Relaxed structures from a DFT study of a Ga vacancy near the interface of Al2O3 on GaN(0001)

They can include metastable forms and reference structures, such as a clean host or a free molecule. Learned potentials proposed many of the starting structures, and made any amorphous part.

A periodic cell (Al104Ga149H8N150O158, charge +1, net moment 2 μB), relaxed in HSE06:
569
Lattice="11.037 11.47 0 -11.92 11.47 0 -0.3313 -0.3754 23.6772" pbc="T T T"
N -3.616 5.51 0.048
N -4.052 16.964 0.036
N 0.346 21.564 0.036
N 2.523 4.005 0.089
N -0.525 4.794 0.136
N -4.511 8.569 0.15
N 0.804 10.098 0.056
N -3.172 13.925 0.099
N 8.299 13.933 0.122
N 2.085 15.482 0.087
N -0.96 16.258 0.138
N 0.331 1.694 0.2
N 4.752 6.264 0.166
N 6.965 8.553 0.151
N -7.572 9.374 0.186
N 3.909 9.366 0.204
N -5.38 11.649 0.232
N 6.099 11.647 0.244
N -0.097 13.166 0.2
N 4.307 17.747 0.172
N 1.686 7.068 0.264
N -1.425 7.846 0.283
N -2.311 10.908 0.251
N 9.15 10.89 0.285
N 1.241 18.541 0.255
N -1.876 19.302 0.281
Ga -8.938 10.632 0.741
Ga -6.764 12.957 0.675
Ga 4.726 12.962 0.69
Ga -9.767 13.665 0.71
Ga 1.723 13.671 0.714
Ga -4.564 15.209 0.669
Ga 6.918 15.219 0.682
Ga -7.609 15.94 0.749
Ga -1.005 3.017 0.781
Ga 1.225 5.249 0.81
Ga -1.899 6.02 0.807
Ga -4.922 6.766 0.773
Ga 3.485 7.572 0.827
Ga 0.346 8.365 0.845
Ga -5.81 9.838 0.827
Ga 5.675 9.831 0.834
Ga 2.554 10.633 0.76
Ga -0.508 11.347 0.803
Ga -3.618 12.202 0.842
Ga -1.443 14.481 0.774
Ga 3.872 15.952 0.757
Ga 0.788 16.725 0.81
Ga -2.345 17.48 0.803
Ga -5.363 18.22 0.77
Ga 3.039 19.056 0.818
Ga -0.105 19.835 0.83
Ga -0.96 22.815 0.799
Ga -2.785 9.101 0.871
Ga 8.685 9.085 0.884
Ga 7.86 12.207 0.859
N 2.105 2.216 2.677
N -0.982 2.989 2.731
N 4.302 4.502 2.709
N -4.949 6.806 2.733
N 6.525 6.8 2.729
N -8.945 10.638 2.706
N 2.539 10.639 2.723
N -0.527 11.39 2.746
N 10.946 11.391 2.742
N -6.741 12.926 2.664
N 4.743 12.928 2.677
N 1.671 13.687 2.682
N -1.423 14.455 2.723
N -4.53 15.209 2.668
N 6.954 15.217 2.682
N 3.864 15.978 2.718
N 0.784 16.749 2.747
N 1.223 5.281 2.751
N -1.868 6.039 2.759
N 3.433 7.576 2.763
N 0.351 8.349 2.78
N -2.754 9.11 2.8
N 8.717 9.105 2.807
N -5.833 9.871 2.763
N 5.647 9.869 2.769
N -3.634 12.174 2.77
N 7.843 12.178 2.786
N -2.314 17.5 2.75
N 2.992 19.05 2.754
N -0.095 19.817 2.764
Ga -8.496 12.422 3.343
Ga -6.288 14.701 3.332
Ga 5.199 14.703 3.337
Ga 0.347 1.714 3.366
Ga 2.543 3.991 3.364
Ga -0.541 4.767 3.392
Ga -3.64 5.518 3.364
Ga 4.758 6.283 3.359
Ga 1.668 7.06 3.406
Ga -1.421 7.824 3.402
Ga -4.521 8.588 3.401
Ga 6.952 8.58 3.409
Ga -7.615 9.376 3.367
Ga 3.869 9.37 3.38
Ga 0.794 10.129 3.414
Ga -2.303 10.901 3.398
Ga 9.173 10.899 3.402
Ga -5.416 11.673 3.365
Ga 6.065 11.668 3.377
Ga 2.991 12.422 3.353
Ga -0.091 13.184 3.361
Ga -3.201 13.967 3.365
Ga 8.282 13.97 3.38
Ga 2.106 15.465 3.362
Ga -0.984 16.237 3.38
Ga -4.087 16.982 3.356
Ga 4.319 17.764 3.356
Ga 1.226 18.535 3.388
Ga -1.868 19.29 3.387
Ga 0.346 21.6 3.4
N 0.337 1.715 5.324
N -2.747 2.489 5.34
N 2.528 4.005 5.318
N -0.547 4.769 5.343
N -3.636 5.539 5.32
N -6.724 6.315 5.311
N 4.748 6.306 5.309
N -4.515 8.611 5.348
N -7.622 9.381 5.318
N 3.859 9.381 5.331
N -2.302 10.903 5.349
N -5.409 11.674 5.317
N 6.069 11.671 5.327
N -8.508 12.429 5.302
N 2.978 12.428 5.316
N -0.102 13.187 5.321
N -3.193 13.958 5.322
N -6.292 14.716 5.292
N 5.197 14.715 5.298
N 2.093 15.477 5.32
N -0.987 16.243 5.33
N -4.083 17.005 5.306
N 1.213 18.538 5.333
N -1.869 19.3 5.334
N 0.331 21.599 5.343
N 1.652 7.068 5.354
N -1.418 7.834 5.363
N 6.954 8.607 5.352
N 0.778 10.133 5.364
N 9.173 10.903 5.352
Ga 4.297 4.521 5.935
Ga -4.954 6.819 5.949
Ga -8.058 7.593 5.939
Ga -6.748 12.94 5.945
Ga -4.53 15.228 5.944
Ga 3.871 15.994 5.918
Ga -0.099 -0.06 5.995
Ga 2.093 2.228 5.981
Ga -0.976 2.986 5.989
Ga -4.078 3.759 5.956
Ga 1.215 5.281 5.997
Ga -1.872 6.041 5.969
Ga 6.515 6.812 5.95
Ga 3.427 7.586 5.957
Ga 0.348 8.349 6.017
Ga -2.743 9.119 5.978
Ga 8.734 9.113 5.972
Ga -5.856 9.891 5.951
Ga 5.626 9.891 5.972
Ga -8.947 10.653 5.97
Ga 2.543 10.651 5.985
Ga -0.542 11.413 5.99
Ga -3.641 12.172 5.962
Ga 7.837 12.171 5.975
Ga 4.743 12.94 5.953
Ga 1.657 13.696 5.969
Ga -1.427 14.462 5.962
Ga 0.772 16.758 5.971
Ga -2.323 17.518 5.953
Ga -0.109 19.816 5.979
N 2.079 2.232 7.941
N -4.078 3.767 7.911
N 4.285 4.538 7.878
N 1.192 5.285 7.947
N -1.881 6.049 7.93
N -4.946 6.845 7.899
N 6.525 6.835 7.891
N -8.07 7.605 7.886
N 3.424 7.606 7.888
N -2.729 9.128 7.944
N 8.749 9.119 7.922
N -5.864 9.904 7.9
N 5.618 9.915 7.927
N -8.964 10.657 7.919
N 2.526 10.663 7.95
N -3.635 12.16 7.925
N 7.829 12.167 7.935
N -6.763 12.944 7.891
N 4.727 12.952 7.905
N 1.646 13.705 7.934
N -1.427 14.465 7.92
N -4.528 15.233 7.891
N 3.869 16.011 7.863
N 0.76 16.766 7.94
N -2.329 17.524 7.9
N -0.113 19.813 7.931
N -0.095 -0.066 7.952
N -0.973 2.98 7.954
N 0.344 8.374 7.995
N -0.541 11.421 7.958
Ga -2.75 2.481 8.545
Ga -6.73 6.336 8.468
Ga 4.746 6.326 8.506
Ga -1.418 7.82 8.539
Ga -4.523 8.649 8.514
Ga 6.966 8.634 8.508
Ga -7.637 9.392 8.53
Ga 3.851 9.37 8.546
Ga -5.429 11.696 8.539
Ga -3.204 13.957 8.523
Ga -6.312 14.734 8.498
Ga 5.181 14.734 8.507
Ga 2.119 15.498 8.511
Ga -4.091 17.022 8.541
Ga 0.339 1.696 8.636
Ga 2.538 4.018 8.575
Ga -0.571 4.777 8.597
Ga -3.648 5.554 8.554
Ga 1.686 7.071 8.64
Ga -10.707 10.112 8.605
Ga 0.775 10.158 8.607
Ga -2.294 10.912 8.594
Ga 9.177 10.904 8.581
Ga 6.05 11.703 8.583
Ga -8.52 12.432 8.581
Ga 2.979 12.443 8.579
Ga -0.117 13.2 8.593
Ga -1.032 16.26 8.554
Ga 1.218 18.562 8.558
Ga -1.871 19.288 8.573
N 4.805 6.336 10.423
N -6.729 6.365 10.387
N 6.98 8.684 10.44
N -6.311 14.745 10.422
N 5.168 14.761 10.446
N -2.754 2.488 10.485
N 2.567 3.98 10.535
N -3.701 5.554 10.523
N 1.807 6.959 10.496
N -4.532 8.705 10.456
N -7.658 9.402 10.472
N 3.827 9.394 10.499
O 0.848 10.506 10.535
N 9.19 10.912 10.533
N -5.447 11.733 10.483
N -8.544 12.416 10.536
N 2.964 12.475 10.547
N -3.2 13.957 10.461
N 2.15 15.517 10.465
N -1.057 16.274 10.528
N -4.097 17.018 10.499
N 1.234 18.542 10.54
N -1.869 19.257 10.527
N 0.331 1.652 10.64
N -0.616 4.765 10.581
N -1.536 7.75 10.551
N -10.703 10.047 10.569
N -2.242 10.914 10.591
N 6.002 11.758 10.561
N -0.135 13.238 10.581
Ga -5.01 6.895 11.041
Ga 6.517 6.875 11.047
Ga 5.625 9.921 11.047
Ga -4.557 15.222 11.033
Ga 0.764 16.738 10.979
Ga -4.108 3.737 11.05
Ga 4.344 4.581 11.066
Ga 1.222 5.306 11.057
Ga -8.021 7.62 11.085
Ga 3.44 7.57 11.112
Ga 8.756 9.131 11.092
Ga -2.804 9.172 11.149
Ga -5.899 9.957 11.062
Ga -6.791 13.009 11.138
Ga 1.655 13.768 11.119
Ga -1.488 14.493 11.124
Ga 3.916 16.083 11.05
Ga 2.108 2.241 11.226
Ga -1.008 2.946 11.151
N -0.48 8.239 11.188
Ga -8.971 10.642 11.197
Ga 2.598 10.685 11.175
Ga -3.682 12.198 11.155
Ga 7.825 12.174 11.172
Ga 4.666 13.067 11.21
Ga -0.125 19.74 11.239
Ga -1.987 5.942 11.312
Ga -12.01 11.293 11.296
Ga -0.548 11.502 11.321
Ga -2.395 17.526 11.256
H -3.648 12.106 12.692
H 7.884 12.175 12.713
O 6.633 7.328 12.82
O -5 7.363 12.816
O -4.607 14.843 12.847
O 0.637 16.547 12.811
O 1.037 5.094 12.897
O 3.903 7.443 12.913
O -7.669 7.52 12.896
O 5.406 9.89 12.879
O -6.184 10.006 12.88
O -7.075 13.323 12.93
O 1.383 14.006 12.938
O 6.837 14.84 12.884
O -7.193 16.177 12.93
O 4.331 16.326 12.884
O -2.848 20.428 12.919
O -2.483 8.848 12.959
O 4.158 13.612 13.01
O 1.831 2.499 13.08
O -1.109 3.002 13.094
O -8.957 10.849 13.082
O 2.638 10.818 13.095
O -1.537 14.487 13.06
O -2.854 17.589 13.129
O -0.235 19.349 13.15
O -0.713 22.186 13.091
O -2.495 6.081 13.163
O -0.314 11.557 13.52
Al -3.487 7.551 13.677
Al -6.318 14.72 13.73
Al 0.063 15.093 13.744
Al -3.746 19.12 13.659
Al 0.483 3.613 13.819
Al 5.346 8.247 13.802
Al -6.266 8.4 13.813
Al 5.166 14.905 13.761
Al -2.775 2.862 13.877
Al 4.022 6.002 13.945
Al 4.26 10.699 13.93
Al -7.352 10.944 13.929
Al -3.223 14.359 13.879
Al 3.538 17.545 13.928
Al 0.371 17.88 13.926
O 0.314 7.963 13.996
Al 0.859 6.357 14.124
Al -1.357 20.68 14.061
Al -1.164 8.799 14.22
Al -10.368 11.132 14.301
Al 1.359 11.23 14.302
Al 2.588 13.959 14.251
Al -9.122 13.866 14.588
O -3.198 12.736 14.699
O 8.159 12.77 14.758
O -0.715 16.706 14.828
O 1.94 17.688 14.769
O -0.345 5.162 14.884
O 2.473 6.082 14.862
O -4.556 8.565 14.858
O 6.98 8.552 14.85
Al -1.619 11.853 14.902
Al -2.587 17.184 14.911
Al -2.199 5.665 14.965
O 5.135 6.771 15.046
O 4.286 9.306 14.988
O -7.267 9.455 14.974
O -6.4 11.948 15.008
O 4.969 11.929 14.957
O -7.762 14.978 15.034
O 3.668 15.243 14.987
O -6.46 6.878 15.073
O -2.287 19.063 15.115
O 0.388 0.773 15.164
O -2.574 3.956 15.203
O -2.045 7.529 15.171
O -1.987 10.142 15.177
O 9.416 10.22 15.21
O -8.888 12.198 15.223
O 2.442 12.42 15.208
O -5.177 14.385 15.168
O 6.133 14.417 15.24
O 0.956 14.548 15.233
O -2.897 15.454 15.173
O 0.241 21.093 15.231
O 1.32 3.13 15.41
Al 9.671 11.941 15.358
Al -4.865 12.579 15.536
O 0.903 10.257 15.619
Al 6.507 12.6 15.557
O -4.036 5.883 15.656
O -4.372 17.344 15.683
Al -3.512 9.565 15.919
Al 7.947 9.592 15.935
Al -5.033 7.288 16.138
Al 6.515 7.258 16.131
Al -4.066 4.167 16.326
O -1.076 12.832 16.323
Al -4.408 15.613 16.295
O -4.288 10.998 16.434
O 7.176 11.04 16.501
Al -7.385 12.303 16.508
Al 3.99 12.315 16.494
Al 1.964 17.99 16.513
Al 2.4 6.418 16.599
Al -0.603 16.566 16.622
Al 0.587 1.91 16.65
Al -0.213 4.955 16.669
Al 4.034 9.094 16.677
Al -7.421 9.172 16.664
Al 0.523 13.61 16.683
Al 3.881 15.475 16.733
O -8.909 8.238 16.842
Al -7.538 15.384 16.757
O -1.181 1.349 16.855
O 2.515 8.181 16.857
O 0.292 17.986 16.925
Al 0.506 20.57 16.89
O -1.799 5.765 16.974
O 0.759 6.286 17.033
Al 1.031 9.25 16.976
O -2.196 17.262 16.972
Al -1.899 7.545 17.129
O 7.949 8.238 17.09
O -3.534 8.258 17.121
Al -2.316 19.052 17.058
O 5.647 12.846 17.174
O -5.703 12.888 17.175
O 5.301 7.99 17.344
O -8.08 13.794 17.315
O 3.349 13.872 17.274
O -6.18 8.046 17.359
O -0.663 8.822 17.415
O 3.913 10.727 17.418
O -0.403 15.01 17.442
O -5.941 15.906 17.384
O 5.457 15.979 17.407
O 2.764 16.71 17.425
O -1.179 20.371 17.437
O -0.119 3.445 17.539
O 3.294 5.169 17.468
O -7.471 10.758 17.479
Al -2.073 13.816 17.682
O -3.275 15.138 17.703
O -3.008 3.763 17.797
Al -1.914 2.417 18.024
Al -4.69 11.778 17.974
Al 6.679 11.791 18.039
O -10.432 12.835 18.131
O 1.17 12.892 18.178
O -3.15 12.491 18.329
O -9.945 9.847 18.472
O 1.611 9.861 18.586
Al -2.432 5.288 18.723
O 8.024 12.608 18.727
Al -2.827 16.688 18.668
O -1.783 7.17 18.998
Al -8.63 13.769 18.99
Al 2.89 13.8 19.003
O -2.205 18.677 18.994
Al 5.08 7.644 19.071
Al -6.42 7.688 19.08
Al -1.15 9.298 19.103
Al -1.658 20.755 19.13
O -5.494 10.823 19.227
O 5.879 10.751 19.215
Al -10.405 11.428 19.223
Al -6.013 16.072 19.211
Al 5.44 16.11 19.237
Al 4.066 10.616 19.35
O -0.579 11.01 19.262
Al 1.138 11.46 19.265
O -1.277 13.612 19.321
O 1.695 15.162 19.35
O -1.09 22.47 19.343
Al 0.285 3.412 19.416
O 2.109 3.642 19.357
Al 2.954 5.268 19.4
O -6.839 6.018 19.435
O 4.678 5.982 19.448
O -7.729 8.838 19.434
O 3.754 8.775 19.421
O -2.744 10.086 19.366
O 8.664 10.098 19.356
Al -7.341 10.674 19.368
Al -0.117 14.934 19.416
O -1.167 16.411 19.406
Al 2.478 16.809 19.387
O -0.959 2.156 19.536
O -0.777 4.916 19.457
O 1.709 6.606 19.506
O 1.235 18.128 19.469
Al -2.015 11.962 19.589
O -8.524 12.058 19.61
O 2.993 12.074 19.622
O -3.949 5.19 19.725
Al 1.955 8.403 19.693
Al 9.381 11.935 19.682
O -7.133 14.739 19.683
O 4.367 14.739 19.692
O -4.344 16.591 19.671
Al 1.498 19.933 19.656
Al -0.179 6.621 19.798
Al -0.639 18.133 19.803
O -4.986 8.103 19.939
O 6.498 8.076 19.943
Al -4.328 9.674 19.852
Al 7.095 9.673 19.869
O 0.12 8.455 20.066
O -0.33 19.967 20.097
O -10.336 11.183 21.141
O 1.142 11.208 21.163
O 0.528 3.6 21.33
O 3.068 5.094 21.313
O -7.47 10.633 21.329
O 3.969 10.599 21.328
O -2.61 12.119 21.311
O -5.175 13.58 21.316
O 0.085 15.065 21.314
O 2.598 16.606 21.313
O 8.841 12.081 21.415
O 6.286 13.568 21.363
O -0.698 6.303 21.547
O -9.434 8.665 21.473
O 2.034 8.652 21.496
O -6.092 16.237 21.521
O 5.36 16.25 21.536
O -1.149 17.764 21.541
O -2.52 3.857 21.6
O 7.225 9.747 21.636
O -4.207 9.757 21.621
O -8.517 13.742 21.556
O 2.958 13.756 21.558
Al -6.681 14.409 21.562
Al 4.799 14.417 21.585
O -2.931 15.315 21.577
Al -4.301 16.583 21.646
Al -3.874 5.134 21.672
O -3.45 6.928 21.727
O -6.645 7.648 21.745
O -1.415 9.275 21.739
Al -8.752 11.919 21.677
Al 2.743 11.923 21.7
O -3.903 18.372 21.714
O -1.908 20.722 21.741
O 4.825 7.634 21.751
Al 0.489 9.602 21.797
Al 0.028 21.062 21.767
Al 2.231 3.622 21.881
Al -0.873 4.513 21.931
Al -4.839 8.078 21.891
Al 6.629 8.055 21.892
Al -3.57 13.607 21.893
Al 7.901 13.601 21.911
Al 1.794 15.112 21.88
Al -1.304 15.984 21.947
Al 4.491 5.882 21.98
Al -7.808 9.014 22.007
Al 3.665 8.994 22.032
Al 4.033 17.374 21.988
Al -1.834 7.528 22.132
Al -2.689 10.497 22.102
Al 8.747 10.464 22.146
Al -2.296 18.983 22.131
H -0.023 1.303 22.858
H 1.347 6.721 22.923
H -5.682 11.24 22.891
H 5.804 11.243 22.902
H -0.441 12.771 22.858
H 0.909 18.192 22.914
N -6.658 14.336 23.644
N -8.83 11.984 23.655
N 2.661 11.987 23.667
N 4.818 14.345 23.664
